Relaxed surfaces of Cu2IrO5 (C2/c)

Miller indices refer to the conventional cell with roughly a = 9.8 Å, b = 5.4 Å, c = 7.1 Å, beta = 112.3°. A slab's termination, or an adsorbate's site, needn't be the most stable one. Unless it was free, the lattice is the bulk crystal's, which may come from another functional.

A (100) slab with Cl added as an adsorbate (ClCu16Ir8O40), relaxed in RPBE with the first 36 atoms held:
65
Lattice="7.1394 0 0 0.0037 11.0427 0 0 0 22.3766" pbc="T T F"
O 4.724 1.88 6.049
O 1.153 3.636 6.049
O 4.726 7.401 6.049
O 1.154 9.157 6.049
Cu 3.949 0.085 6.546
Cu 0.381 5.431 6.548
Cu 3.951 5.607 6.546
Cu 0.382 10.952 6.548
O 2.13 0.853 6.931
O 5.7 4.663 6.931
O 2.131 6.375 6.931
O 5.702 10.184 6.931
O 6.92 1.853 7.591
O 3.351 3.663 7.587
O 6.922 7.374 7.591
O 3.352 9.184 7.587
Ir 5.093 2.679 7.655
Ir 1.523 2.837 7.654
Ir 5.095 8.2 7.655
Ir 1.525 8.358 7.654
O 4.563 1.037 8.589
O 0.994 4.479 8.588
O 4.564 6.559 8.589
O 0.996 10 8.588
Cu 2.618 0.164 8.876
Cu 6.189 5.353 8.878
Cu 2.62 5.686 8.876
Cu 6.191 10.874 8.878
O 1.89 2.031 9.331
O 5.459 3.487 9.331
O 1.892 7.552 9.331
O 5.461 9.008 9.331
O 6.553 0.728 10.546
O 2.986 4.794 10.546
O 6.555 6.25 10.546
O 2.988 10.315 10.546
Cu 5.795 2.603 10.991
Cu 2.238 2.928 10.99
Cu 5.829 8.107 10.997
Cu 2.057 8.49 11.128
O 3.926 1.762 11.213
O 0.219 3.841 11.3
O 3.65 7.326 11.396
O 0.332 9.34 11.439
Ir 3.408 0.138 12.191
O 1.582 0.989 12.18
Ir 3.133 5.634 12.246
O 1.398 6.392 12.192
Ir 6.953 11.015 12.23
O 4.983 4.606 12.308
Ir 6.749 5.431 12.257
O 5.151 10.2 12.296
O 6.049 7.3 12.813
O 6.298 1.972 12.897
O 2.644 3.634 12.916
O 2.829 9.379 13.093
Cu 4.456 2.773 13.303
Cu 0.869 2.889 13.327
Cu 4.424 8.166 13.304
O 3.758 1.005 13.779
O 0.111 4.695 13.846
O 3.627 6.295 13.849
O 0.251 10.579 13.952
Cu 1.602 9.468 14.572
Cl 1.819 8.435 16.405

A (100) slab with Cl added as an adsorbate (ClCu16Ir8O40), relaxed in RPBE with the first 36 atoms held:
65
Lattice="7.1394 0 0 0.0037 11.0427 0 0 0 22.3766" pbc="T T F"
O 4.724 1.88 6.049
O 1.153 3.636 6.049
O 4.726 7.401 6.049
O 1.154 9.157 6.049
Cu 3.949 0.085 6.546
Cu 0.381 5.431 6.548
Cu 3.951 5.607 6.546
Cu 0.382 10.952 6.548
O 2.13 0.853 6.931
O 5.7 4.663 6.931
O 2.131 6.375 6.931
O 5.702 10.184 6.931
O 6.92 1.853 7.591
O 3.351 3.663 7.587
O 6.922 7.374 7.591
O 3.352 9.184 7.587
Ir 5.093 2.679 7.655
Ir 1.523 2.837 7.654
Ir 5.095 8.2 7.655
Ir 1.525 8.358 7.654
O 4.563 1.037 8.589
O 0.994 4.479 8.588
O 4.564 6.559 8.589
O 0.996 10 8.588
Cu 2.618 0.164 8.876
Cu 6.189 5.353 8.878
Cu 2.62 5.686 8.876
Cu 6.191 10.874 8.878
O 1.89 2.031 9.331
O 5.459 3.487 9.331
O 1.892 7.552 9.331
O 5.461 9.008 9.331
O 6.553 0.728 10.546
O 2.986 4.794 10.546
O 6.555 6.25 10.546
O 2.988 10.315 10.546
Cu 5.764 2.623 11.003
Cu 2.234 2.94 10.991
Cu 5.81 8.105 11.005
Cu 2.223 8.459 11.031
O 3.891 1.75 11.256
O 0.254 3.803 11.28
O 3.793 7.253 11.332
O 0.375 9.232 11.618
Ir 3.376 0.1 12.21
Ir 6.832 5.426 12.237
Ir 3.234 5.615 12.243
O 1.464 6.387 12.222
O 5.117 10.204 12.25
Ir 6.904 0.05 12.264
O 1.529 0.986 12.278
O 5.04 4.607 12.283
O 6.287 1.975 12.926
O 2.693 3.651 12.948
O 6.18 7.365 12.901
O 2.798 9.239 12.915
Cu 4.449 2.728 13.337
Cu 0.906 2.887 13.344
Cu 4.433 8.178 13.351
Cu 0.771 8.518 13.475
O 3.713 0.931 13.804
O 0.139 4.66 13.832
O 3.683 6.341 13.84
O 0.034 10.455 13.927
Cl 1.21 7.737 15.43

A (100) slab with CH3 added as an adsorbate (CCu16H3Ir8O40), relaxed in RPBE with the first 32 atoms held:
68
Lattice="7.1394 0 0 0.0037 11.0427 0 0 0 22.3766" pbc="T T F"
O 4.724 1.88 6.049
O 1.153 3.636 6.049
O 4.726 7.401 6.049
O 1.154 9.157 6.049
Cu 3.949 0.085 6.546
Cu 0.381 5.431 6.548
Cu 3.951 5.607 6.546
Cu 0.382 10.952 6.548
O 2.13 0.853 6.931
O 5.7 4.663 6.931
O 2.131 6.375 6.931
O 5.702 10.184 6.931
O 6.92 1.853 7.591
O 3.351 3.663 7.587
O 6.922 7.374 7.591
O 3.352 9.184 7.587
Ir 5.093 2.679 7.655
Ir 1.523 2.837 7.654
Ir 5.095 8.2 7.655
Ir 1.525 8.358 7.654
O 4.563 1.037 8.589
O 0.994 4.479 8.588
O 4.564 6.559 8.589
O 0.996 10 8.588
Cu 2.618 0.164 8.876
Cu 6.189 5.353 8.878
Cu 2.62 5.686 8.876
Cu 6.191 10.874 8.878
O 1.89 2.031 9.331
O 5.459 3.487 9.331
O 1.892 7.552 9.331
O 5.461 9.008 9.331
O 2.985 4.774 10.546
O 6.508 6.264 10.529
O 6.526 0.756 10.587
Cu 2.897 8.495 10.627
O 2.967 10.383 10.595
Cu 6.203 8.147 10.909
Cu 5.762 2.631 10.99
Cu 2.151 2.954 11.003
O 3.784 1.815 11.311
O 0.257 3.841 11.278
O 3.926 7.199 11.533
O 0.319 9.538 11.609
Ir 3.266 0.185 12.3
O 1.457 1.056 12.344
Ir 3.264 5.543 12.259
Ir 6.873 5.451 12.258
O 5.041 10.284 12.341
Ir 6.805 0.104 12.373
O 5.03 4.652 12.399
O 1.499 6.34 12.35
O 6.403 7.467 12.843
O 6.217 2.064 12.916
Cu 1.21 8.329 12.907
O 2.68 3.69 13.034
Cu 4.589 8.358 13.138
O 2.823 9.37 13.157
Cu 4.429 2.775 13.349
Cu 0.866 2.922 13.365
O 3.687 1.015 13.879
O 0.087 4.657 13.887
O 3.614 6.459 14.019
O 7.014 10.793 14.093
H 4.802 5.188 15.19
C 3.875 5.786 15.249
H 3.034 5.125 15.513
H 3.995 6.546 16.036

A (100) slab with CH3 added as an adsorbate (CCu16H3Ir8O40), relaxed in RPBE with the first 32 atoms held:
68
Lattice="7.1394 0 0 0.0037 11.0427 0 0 0 22.3766" pbc="T T F"
O 4.724 1.88 6.049
O 1.153 3.636 6.049
O 4.726 7.401 6.049
O 1.154 9.157 6.049
Cu 3.949 0.085 6.546
Cu 0.381 5.431 6.548
Cu 3.951 5.607 6.546
Cu 0.382 10.952 6.548
O 2.13 0.853 6.931
O 5.7 4.663 6.931
O 2.131 6.375 6.931
O 5.702 10.184 6.931
O 6.92 1.853 7.591
O 3.351 3.663 7.587
O 6.922 7.374 7.591
O 3.352 9.184 7.587
Ir 5.093 2.679 7.655
Ir 1.523 2.837 7.654
Ir 5.095 8.2 7.655
Ir 1.525 8.358 7.654
O 4.563 1.037 8.589
O 0.994 4.479 8.588
O 4.564 6.559 8.589
O 0.996 10 8.588
Cu 2.618 0.164 8.876
Cu 6.189 5.353 8.878
Cu 2.62 5.686 8.876
Cu 6.191 10.874 8.878
O 1.89 2.031 9.331
O 5.459 3.487 9.331
O 1.892 7.552 9.331
O 5.461 9.008 9.331
Cu 0.017 2.601 10.199
O 6.614 0.74 10.566
O 6.567 6.18 10.612
O 3.111 10.429 10.592
Cu 3.058 2.919 10.651
O 2.815 4.78 10.663
Cu 5.904 8.137 10.932
Cu 2.257 8.484 10.942
O 3.766 7.206 11.247
O 0.374 9.339 11.202
O 3.975 1.745 11.802
O 0.024 3.752 11.889
Ir 6.989 10.909 12.248
O 1.598 0.832 12.283
Cu 5.45 2.782 12.322
O 4.92 4.763 12.314
Ir 3.172 5.716 12.32
O 5.147 10.096 12.348
Ir 3.358 -0.001 12.38
Ir 6.695 5.595 12.413
O 1.392 6.544 12.418
O 2.742 9.072 12.828
O 6.233 7.572 12.865
O 6.56 1.531 13.221
Cu 1.112 2.66 13.177
Cu 0.941 8.318 13.315
Cu 4.489 8.287 13.268
O 2.51 4.028 13.504
O 0.271 10.015 13.824
O 3.695 6.605 13.862
O 3.461 0.239 14.123
O 6.916 5.301 14.142
C 2.967 3.995 14.878
H 4.043 4.214 14.929
H 2.798 2.988 15.287
H 2.422 4.735 15.482

A (100) slab with S added as an adsorbate (Cu16Ir8O40S), relaxed in RPBE with the first 32 atoms held:
65
Lattice="7.1394 0 0 0.0037 11.0427 0 0 0 22.3766" pbc="T T F"
O 4.724 1.88 6.049
O 1.153 3.636 6.049
O 4.726 7.401 6.049
O 1.154 9.157 6.049
Cu 3.949 0.085 6.546
Cu 0.381 5.431 6.548
Cu 3.951 5.607 6.546
Cu 0.382 10.952 6.548
O 2.13 0.853 6.931
O 5.7 4.663 6.931
O 2.131 6.375 6.931
O 5.702 10.184 6.931
O 6.92 1.853 7.591
O 3.351 3.663 7.587
O 6.922 7.374 7.591
O 3.352 9.184 7.587
Ir 5.093 2.679 7.655
Ir 1.523 2.837 7.654
Ir 5.095 8.2 7.655
Ir 1.525 8.358 7.654
O 4.563 1.037 8.589
O 0.994 4.479 8.588
O 4.564 6.559 8.589
O 0.996 10 8.588
Cu 2.618 0.164 8.876
Cu 6.189 5.353 8.878
Cu 2.62 5.686 8.876
Cu 6.191 10.874 8.878
O 1.89 2.031 9.331
O 5.459 3.487 9.331
O 1.892 7.552 9.331
O 5.461 9.008 9.331
Cu 6.393 7.971 10.536
O 3.099 10.363 10.563
O 6.392 0.711 10.689
Cu 5.215 2.286 10.747
Cu 1.6 3.244 10.744
O 2.907 4.708 10.682
O 6.436 6.108 10.687
Cu 2.292 8.439 10.964
O 0.379 9.301 11.254
O 3.804 7.086 11.596
O 0.191 3.765 11.926
O 3.907 1.835 11.972
O 1.498 0.752 12.23
O 1.39 6.389 12.317
Ir 6.934 10.847 12.319
Ir 3.15 5.489 12.4
Ir 3.253 10.996 12.351
Ir 6.728 5.526 12.509
O 5.09 10.123 12.507
O 4.92 4.825 12.791
O 2.728 9.041 12.837
Cu 4.66 8.257 12.859
O 6.301 7.312 13.24
Cu 0.964 8.217 13.338
Cu 0.853 2.583 13.37
O 6.565 1.393 13.544
Cu 4.773 1.752 13.796
O 2.356 3.825 13.765
O 0.269 9.904 13.855
O 3.417 0.491 14.14
O 0.331 5.096 14.525
O 2.772 6.037 14.535
S 1.828 4.862 14.925
